Relaxed surfaces of LiPdCu (P4mm)

Miller indices refer to the conventional cell with roughly a = 2.9 Å, c = 8.9 Å. A slab's termination, or an adsorbate's site, needn't be the most stable one. Unless it was free, the lattice is the bulk crystal's, which may come from another functional.

A (001) slab (4 Cu, 4 Li and 4 Pd atoms), relaxed in r2SCAN with the first 6 atoms held:
12
Lattice="2.9723 0 0 0 2.9723 0 0 0 29.9596" pbc="T T F"
Pd 1.486 1.486 11.503
Cu 0 0 13.001
Cu 1.486 1.486 14.272
Li 0 0 15.688
Pd 1.486 1.486 17.07
Li 0 0 18.563
Li 0 0 7.021
Pd 1.486 1.486 8.5
Li 0 0 9.988
Pd 1.486 1.486 20.049
Cu 0 0 21.579
Cu 1.486 1.486 22.779

A (103) slab (10 Cu, 10 Li and 10 Pd atoms), relaxed in r2SCAN with the first 6 atoms held:
30
Lattice="2.9723 0 0 0 12.3521 0 0 0 22.6552" pbc="T T F"
Cu 1.486 3.859 11.291
Li 0 5.911 11.284
Pd 1.486 7.941 11.254
Li 0 10.047 11.303
Pd 1.486 12.149 11.349
Cu 0 1.906 11.401
Li 0 2.022 6.935
Li 0 10.243 6.866
Pd 1.486 4.139 7.337
Cu 0 6.195 7.257
Pd 1.486 12.294 7.334
Cu 1.486 8.081 7.403
Pd 1.486 10.104 9.067
Pd 1.486 1.993 9.24
Cu 1.486 6.056 9.216
Li 0 8.106 9.297
Li 0 12.221 9.308
Cu 0 4.092 9.391
Li 0 3.77 13.28
Li 0 7.887 13.33
Pd 1.486 5.8 13.394
Pd 1.486 9.997 13.362
Cu 0 12.116 13.425
Cu 1.486 1.684 13.457
Pd 1.486 3.608 15.212
Pd 1.486 7.911 15.314
Cu 1.486 11.894 15.271
Cu 0 9.99 15.481
Li 0 5.76 15.655
Li 0 1.62 15.785

A (102) slab (10 Cu, 10 Li and 10 Pd atoms), relaxed in r2SCAN with the first 11 atoms held:
30
Lattice="2.9723 0 0 0 10.4116 0 0 0 26.0693" pbc="T T F"
Li 0 7.677 10.81
Pd 1.486 5.602 11.178
Li 0 3.619 11.609
Cu 1.486 1.608 12.02
Cu 0 10.128 12.515
Pd 1.486 8.05 12.88
Li 0 5.98 13.251
Pd 1.486 3.905 13.618
Li 0 1.922 14.049
Cu 1.486 10.323 14.461
Cu 0 8.431 14.955
Cu 1.486 5.127 7.356
Cu 0 3.22 7.621
Pd 1.486 1.176 8.077
Li 0 9.369 8.103
Pd 1.486 7.32 8.74
Li 0 5.365 9.228
Cu 1.486 3.349 9.575
Cu 0 1.433 10.109
Pd 1.486 9.74 10.357
Pd 1.486 6.352 15.297
Li 0 4.249 15.68
Pd 1.486 2.193 16.147
Li 0 0.189 16.465
Cu 1.486 8.555 16.922
Cu 0 6.669 17.372
Pd 1.486 4.603 17.648
Pd 1.486 0.265 18.411
Li 0 2.503 18.36
Li 0 8.676 19.084
